Relaxed surfaces of BaLa2Fe2O7 (P42/mnm)

Miller indices refer to the conventional cell with roughly a = 5.6 Å, c = 20.8 Å. A slab's termination, or an adsorbate's site, needn't be the most stable one. Unless it was free, the lattice is the bulk crystal's, which may come from another functional.

A (001) slab (4 Ba, 8 Fe, 8 La and 28 O atoms), relaxed in r2SCAN+U with the first 22 atoms held:
48
Lattice="5.5937 0 0 0 5.5937 0 0 0 34.532" pbc="T T F"
O 1.238 1.238 13.998
O 4.356 4.356 13.998
La 4.252 1.342 14.484
La 1.342 4.252 14.484
O 2.797 2.797 15.942
O 2.797 0 16.068
O 0 2.797 16.068
O 0 0 16.202
Fe 1.411 1.411 16.276
Fe 4.183 4.183 16.276
Ba 4.216 1.377 18.256
O 1.466 1.466 18.256
O 4.128 4.128 18.256
Ba 1.377 4.216 18.256
Fe 1.411 1.411 20.235
Fe 4.183 4.183 20.235
O 0 0 20.309
O 2.797 0 20.443
O 0 2.797 20.443
O 2.797 2.797 20.569
La 4.252 1.342 22.027
La 1.342 4.252 22.027
O 4.258 1.339 7.874
O 1.344 4.253 7.874
Ba 1.408 1.404 7.961
Ba 4.192 4.188 7.961
Fe 4.21 1.384 9.815
Fe 1.387 4.207 9.815
O 2.8 2.796 9.923
O 0.002 2.795 10.06
O 2.798 5.593 10.059
O 0.002 5.592 10.182
La 1.466 1.462 11.678
La 4.132 4.129 11.678
O 4.015 1.577 12.171
O 1.579 4.015 12.171
O 1.248 1.249 22.51
O 4.346 4.346 22.51
O 4.116 1.477 24.376
O 1.478 4.117 24.376
La 1.412 1.413 24.897
La 4.182 4.183 24.897
O 0 0 26.304
O 2.797 0 26.361
Fe 4.188 1.407 26.397
O 0 2.797 26.36
O 2.797 2.797 26.428
Fe 1.407 4.188 26.397

A (001) slab (4 Ba, 8 Fe, 8 La and 28 O atoms), relaxed in r2SCAN+U:
48
Lattice="5.5937 0 0 0 5.5937 0 0 0 34.6715" pbc="T T F"
O 1.105 1.106 7.985
O 4.49 4.492 7.983
La 4.344 1.25 8.399
La 1.248 4.346 8.399
O 2.797 2.798 9.738
O 2.797 0.001 9.96
O 0 2.799 9.96
Fe 1.433 1.435 10.147
Fe 4.16 4.162 10.148
O 0 0.001 10.182
O 1.495 1.496 12.149
O 4.099 4.1 12.149
Ba 4.226 1.369 12.169
Ba 1.367 4.227 12.169
Fe 1.417 1.417 14.126
Fe 4.177 4.178 14.127
O 0 0.001 14.191
O 2.797 0.001 14.341
O 0 2.797 14.34
O 2.797 2.797 14.49
La 4.257 1.337 15.931
La 1.337 4.257 15.931
O 1.225 1.227 16.419
O 4.369 4.367 16.418
O 4.022 1.57 18.253
O 1.572 4.023 18.253
La 1.46 1.459 18.741
La 4.134 4.134 18.741
O 0 -0.001 20.181
O 0 2.796 20.331
O 2.797 5.593 20.331
Fe 4.214 1.38 20.546
O 2.797 2.796 20.481
Fe 1.38 4.213 20.545
O 4.292 1.301 22.523
Ba 1.429 1.428 22.502
Ba 4.164 4.164 22.503
O 1.302 4.29 22.523
Fe 4.23 1.362 24.525
O 2.797 2.795 24.489
Fe 1.363 4.229 24.523
O 0 2.795 24.711
O 2.797 5.592 24.711
O 0 5.592 24.934
La 1.547 1.547 26.272
La 4.045 4.044 26.273
O 3.902 1.691 26.686
O 1.693 3.898 26.688

A (111) slab (12 Ba, 24 Fe, 24 La and 84 O atoms), relaxed in r2SCAN+U with the first 52 atoms held:
144
Lattice="7.9107 0 0 3.9554 21.0854 0 0 0 27.4554" pbc="T T F"
Ba 1.948 8.688 11.785
Ba 5.963 8.688 11.785
Ba 3.955 19.225 11.814
Ba 7.911 19.236 11.756
O 1.978 0.293 12.195
O 5.933 0.293 12.195
O 7.911 10.705 12.17
O 3.955 10.96 12.219
La 3.955 1.864 12.414
La 6.013 12.392 12.493
La 9.808 12.392 12.493
La 7.911 1.834 12.571
O 7.911 4.177 12.706
O 5.706 14.677 12.929
O 10.115 14.677 12.929
O 3.955 4.092 13.152
O 1.978 6.168 13.317
O 5.933 6.168 13.317
Fe 3.955 6.376 13.339
O 7.911 16.587 13.294
O 3.955 16.842 13.342
Fe 7.911 6.369 13.374
Fe 5.951 16.916 13.356
Fe 9.871 16.916 13.356
O 3.955 8.335 13.634
O 6.029 18.859 13.728
O 9.793 18.859 13.728
O 7.911 8.299 13.822
Fe 3.955 10.264 14.081
Fe 7.911 10.257 14.117
O 1.978 10.465 14.138
O 5.933 10.465 14.138
Fe 5.951 20.803 14.099
Fe 9.871 20.803 14.099
O 3.955 20.877 14.113
O 3.955 0.047 14.162
O 7.911 12.542 14.304
O 1.751 1.956 14.526
O 6.16 1.956 14.526
O 3.955 12.457 14.749
La 3.955 14.799 14.884
La 2.058 4.241 14.963
La 5.853 4.241 14.963
La 7.911 14.769 15.041
O 7.911 5.673 15.236
O 3.955 5.929 15.285
O 5.933 16.34 15.26
O 9.888 16.34 15.26
Ba 3.955 18.494 15.641
Ba 2.007 7.946 15.67
Ba 5.903 7.946 15.67
Ba 7.911 18.483 15.699
Ba 5.842 9.496 8.053
Ba 7.905 20.03 8.057
O 2.069 1.265 8.3
O 5.849 1.299 8.308
O 4.101 11.763 8.26
O 7.852 11.905 8.344
La 7.923 2.426 8.707
La 9.975 12.992 8.743
La 3.952 2.645 8.925
La 5.935 13.171 8.934
O 6.01 7.041 9.189
O 8.008 17.594 9.195
O 3.997 4.922 9.382
O 1.938 6.901 9.402
O 6.002 15.457 9.425
O 3.926 17.427 9.404
O 7.905 4.514 9.533
Fe 3.906 6.956 9.549
Fe 7.951 7.185 9.53
Fe 5.867 17.523 9.543
O 7.877 9.093 9.642
O 9.87 15.073 9.561
Fe 9.951 17.701 9.559
O 5.979 19.551 9.687
O 9.884 19.626 9.721
O 4.021 9.016 9.762
Fe 1.952 0.371 10.145
Fe 7.943 10.96 10.134
Fe 5.958 0.437 10.167
O 3.953 0.492 10.2
Fe 3.95 10.949 10.185
O 5.948 11.076 10.228
O 7.919 0.755 10.301
O 9.899 11.251 10.288
O 4.098 13.191 10.585
O 2.235 2.666 10.718
O 5.687 2.655 10.734
O 7.769 13.186 10.852
La 1.892 4.958 11.045
La 6.014 4.973 11.011
La 7.955 15.538 10.971
La 3.927 15.476 11.105
O 3.983 6.622 11.407
O 7.885 6.732 11.38
O 5.972 17.24 11.411
O 9.86 17.217 11.392
O 7.883 10.011 16.049
O 9.849 20.479 16.044
O 3.981 9.901 16.075
O 5.961 20.502 16.063
La 7.939 1.158 16.35
La 5.852 11.66 16.445
La 9.974 11.675 16.41
La 3.912 1.096 16.484
O 4.098 3.448 16.604
O 6.179 13.979 16.722
O 9.631 13.968 16.737
O 7.768 3.443 16.87
O 1.968 5.382 17.167
O 5.918 5.558 17.228
O 3.947 15.879 17.155
Fe 3.923 5.673 17.322
Fe 7.916 5.684 17.27
O 7.913 16.142 17.255
Fe 5.908 16.197 17.289
Fe 9.914 16.262 17.311
O 7.845 7.618 17.693
O 5.937 18.093 17.734
O 3.989 7.541 17.814
O 9.842 18.168 17.769
O 1.996 1.561 17.895
Fe 3.915 9.449 17.926
Fe 7.96 9.678 17.907
O 3.961 12.12 17.922
Fe 5.871 20.018 17.896
Fe 9.954 20.196 17.912
O 5.864 1.177 18.031
O 2.017 9.732 18.054
O 7.869 11.712 18.074
O 3.985 20.292 18.051
O 5.856 9.592 18.266
O 7.813 20.124 18.26
La 5.931 3.463 18.521
La 7.915 13.988 18.531
La 1.891 3.641 18.712
La 3.944 14.208 18.749
O 4.014 4.728 19.112
O 6.017 15.335 19.147
O 7.765 4.87 19.195
O 9.797 15.369 19.155
Ba 6.024 7.138 19.403
Ba 7.916 17.689 19.398

A (113) slab (12 Ba, 24 Fe, 24 La and 84 O atoms), relaxed in r2SCAN+U:
144
Lattice="7.9107 0 0 3.9554 23.8695 0 0 0 26.096" pbc="T T F"
Ba 5.921 7.139 8.004
Ba 3.942 19.074 8.004
O 5.931 4.099 8.291
O 3.953 16.033 8.291
O 1.98 3.923 8.371
O 7.913 15.857 8.371
Fe 3.92 4.319 8.724
Fe 7.948 4.315 8.718
Fe 5.97 16.25 8.718
Fe 9.853 16.253 8.724
O 4.174 8.821 8.896
O 7.692 8.823 8.91
O 3.913 11.585 8.907
O 7.962 11.567 8.901
O 5.713 20.756 8.908
O 10.107 20.755 8.896
O 5.983 23.502 8.899
O 9.845 23.52 8.906
O 3.995 5.97 9.514
O 7.875 5.971 9.5
La 1.978 10.304 9.526
O 5.896 17.906 9.499
O 9.929 17.904 9.514
La 7.911 22.239 9.526
La 1.985 1.639 9.696
La 5.927 1.644 9.711
La 3.949 13.579 9.711
La 7.919 13.574 9.697
La 5.927 10.324 9.778
La 3.949 22.259 9.776
O 3.978 3.103 10.167
O 7.888 3.116 10.165
O 9.911 15.037 10.167
O 5.911 15.051 10.165
Fe 5.967 19.701 10.449
Fe 3.928 7.811 10.478
Fe 7.944 7.767 10.451
Fe 9.861 19.746 10.479
O 5.94 7.779 10.686
O 1.973 8.083 10.664
O 3.962 19.714 10.685
O 7.906 20.016 10.663
O 7.925 0.486 11.05
O 5.948 12.421 11.05
O 3.94 0.413 11.058
O 9.873 12.347 11.06
Ba 1.983 5.091 11.304
Ba 5.932 5.072 11.343
Ba 3.955 17.006 11.343
Ba 7.916 17.026 11.303
O 4.101 9.651 11.783
O 10.033 21.585 11.781
O 7.787 9.657 11.881
O 5.81 21.591 11.88
O 1.983 2.246 12.028
O 7.916 14.181 12.03
O 5.929 2.196 12.072
O 3.952 14.131 12.072
Fe 3.949 2.304 12.175
Fe 7.919 2.303 12.169
Fe 5.942 14.238 12.17
Fe 9.883 14.239 12.175
O 3.887 6.877 12.301
O 7.974 6.861 12.289
O 5.996 18.794 12.287
O 9.82 18.812 12.301
O 3.953 4.072 13.046
O 7.913 4.067 13.05
La 3.951 11.678 13.014
La 7.93 11.7 12.986
O 9.886 16.007 13.046
La 5.951 23.635 12.985
La 9.885 23.611 13.013
La 1.96 8.374 13.111
La 5.937 8.397 13.083
O 5.936 16.002 13.05
La 3.96 20.331 13.082
La 7.892 20.308 13.11
O 3.892 1.278 13.807
O 7.979 1.262 13.795
O 6.001 13.196 13.795
O 9.825 13.214 13.809
Fe 3.947 5.836 13.927
Fe 7.917 5.835 13.921
Fe 5.939 17.769 13.921
Fe 9.88 17.77 13.926
O 5.937 5.943 14.024
O 3.959 17.877 14.024
O 1.972 5.893 14.068
O 7.905 17.828 14.066
O 2.101 10.418 14.216
O 8.035 22.352 14.215
O 5.788 10.424 14.315
O 3.81 22.358 14.313
Ba 1.973 3.048 14.792
Ba 5.934 3.067 14.753
Ba 3.956 15.002 14.753
Ba 7.906 14.983 14.793
O 3.941 7.653 15.046
O 7.926 7.726 15.038
O 9.874 19.587 15.046
O 5.949 19.661 15.036
O 1.982 0.056 15.432
O 5.926 0.36 15.41
O 7.916 11.992 15.433
O 3.949 12.295 15.411
Fe 7.938 0.328 15.618
Fe 3.922 0.372 15.645
Fe 5.961 12.263 15.617
Fe 9.855 12.308 15.647
O 3.978 5.023 15.931
O 7.888 5.037 15.929
O 5.911 16.972 15.929
O 9.911 16.958 15.931
La 3.961 9.75 16.32
La 9.894 21.684 16.318
La 1.97 6.5 16.4
La 5.939 6.495 16.385
La 3.961 18.429 16.385
La 7.903 18.435 16.399
O 3.992 2.168 16.596
O 7.871 2.169 16.582
La 7.911 9.769 16.57
O 5.893 14.104 16.582
O 9.925 14.103 16.597
La 5.933 21.704 16.57
O 1.928 8.507 17.197
O 5.976 8.489 17.19
O 2.198 11.252 17.187
O 5.715 11.254 17.2
O 3.998 20.423 17.189
O 7.859 20.441 17.195
O 8.13 23.186 17.186
O 11.648 23.188 17.2
Fe 3.918 3.824 17.378
Fe 7.946 3.82 17.372
Fe 5.968 15.755 17.372
Fe 9.851 15.759 17.378
O 1.975 4.216 17.725
O 7.908 16.151 17.725
O 5.935 4.04 17.805
O 3.957 15.976 17.805
Ba 5.945 1 18.091
Ba 3.969 12.935 18.092

A (112) slab (12 Ba, 24 Fe, 24 La and 84 O atoms), relaxed in r2SCAN+U:
144
Lattice="7.9107 0 0 0 22.1704 0 0 0 27.1177" pbc="T T F"
Ba 1.857 6.783 8.119
O 2.009 18.271 8.142
O 0.063 11.53 8.279
La 7.885 13.639 8.702
O 1.758 4.194 8.797
O 0.136 8.705 8.762
O 3.879 9.187 8.839
Fe 1.982 19.959 8.814
O 7.788 20.039 8.775
O 4.085 20.08 8.847
O 3.923 2.3 8.915
La 3.963 13.696 8.861
O 6.017 4.066 9.048
O 1.961 14.975 8.981
O 5.903 15.071 8.989
Fe 5.946 20.282 9.026
Fe 4.045 4.187 9.187
La 6.148 10.132 9.227
Fe 7.863 4.322 9.329
O 3.852 6.12 9.55
La 1.832 10.282 9.496
Ba 0.097 17.403 9.562
Ba 3.863 17.41 9.658
O 5.481 12.322 9.932
O 0.054 6.071 9.981
O 1.923 21.737 9.962
O 2.277 12.519 10.239
O 6.006 21.803 10.152
La 2.15 1.855 10.315
La 5.747 1.905 10.401
Fe 3.988 7.907 10.366
Fe 7.883 7.898 10.543
O 2.004 8.082 10.624
O 5.917 8.194 10.637
O 5.962 19.098 10.567
O 1.965 19.204 10.668
O 0.026 3.122 10.803
O 7.879 14.3 10.914
O 3.971 14.661 10.942
Fe 1.94 14.708 11.004
Fe 5.962 14.827 11.038
O 3.943 3.689 11.071
O 0.008 10.183 11.226
La 0.077 20.821 11.268
La 3.899 20.808 11.278
O 1.842 16.53 11.59
Ba 5.881 5.468 11.704
O 3.883 10.034 11.747
O 6.074 16.547 11.734
Ba 2.041 5.431 11.751
O 3.898 0.932 11.886
La 3.954 12.269 12.169
O 0.036 0.709 12.411
O 3.983 7.277 12.357
La 0.01 12.23 12.382
Fe 1.957 18.338 12.394
O 3.956 18.415 12.423
Fe 5.957 18.392 12.389
O 7.885 7.557 12.495
O 0.007 18.666 12.56
O 5.92 13.782 12.719
O 1.975 2.744 12.801
O 5.931 2.692 12.761
Fe 0.002 2.85 12.838
O 1.979 13.853 12.788
Fe 3.951 2.9 12.921
La 2.065 8.915 13.014
La 5.814 8.956 13.011
O 2.191 20.481 13.268
O 5.734 20.45 13.256
O 7.88 4.756 13.378
Ba 3.945 15.821 13.52
Ba 0.01 15.818 13.598
O 3.986 4.712 13.74
O 1.764 11.158 13.85
O 6.132 11.189 13.862
La 6.052 0.512 14.106
La 1.89 0.553 14.103
Fe 0.005 6.568 14.197
Fe 3.953 6.618 14.28
O 1.98 6.725 14.317
O 1.976 17.786 14.33
O 5.935 6.776 14.357
O 5.946 17.857 14.398
O 3.982 1.911 14.622
O 3.948 12.973 14.558
O 3.919 8.76 14.707
Fe 5.909 13.247 14.729
O 7.91 13.224 14.694
Fe 1.999 13.301 14.724
La 3.945 19.409 14.736
O 7.884 2.192 14.761
La 0.001 19.37 14.948
O 0.057 8.537 15.232
Ba 1.915 4.038 15.367
Ba 5.986 4 15.414
O 5.793 15.092 15.384
O 0.072 21.605 15.371
O 2.113 15.109 15.527
La 0.056 10.831 15.839
La 3.879 10.818 15.849
O 3.948 21.456 15.892
O 0.013 5.779 16.046
Fe 5.904 16.812 16.08
Fe 2.016 16.931 16.114
O 7.895 16.978 16.176
O 3.987 17.339 16.204
O 3.93 6.347 16.315
O 1.99 12.435 16.45
O 5.949 1.274 16.48
O 1.952 1.387 16.494
Fe 3.983 1.57 16.575
O 5.905 12.541 16.55
La 6.119 7.563 16.717
Fe 7.878 1.561 16.752
La 1.806 7.614 16.803
O 1.678 19.12 16.879
O 5.861 9.836 16.966
O 3.901 3.397 17.137
O 2.032 9.902 17.156
O 6.385 19.317 17.186
Ba 0.092 14.229 17.459
O 0.104 3.348 17.568
Ba 3.858 14.236 17.556
La 2.124 21.357 17.622
Fe 4.003 5.146 17.789
Fe 7.821 5.281 17.931
La 5.718 21.507 17.891
O 5.849 5.403 18.069
Fe 5.92 11.357 18.091
O 5.963 16.568 18.129
O 1.994 16.664 18.136
O 0.032 7.168 18.202
O 0.076 0.282 18.279
O 2.197 5.274 18.321
O 4.078 11.6 18.343
O 7.781 11.559 18.271
Fe 1.973 11.68 18.304
La 7.903 17.943 18.257
O 3.819 0.764 18.356
La 3.981 18 18.415
O 3.892 20.109 18.838
Ba 2.098 2.686 18.999
O 1.946 13.368 18.976
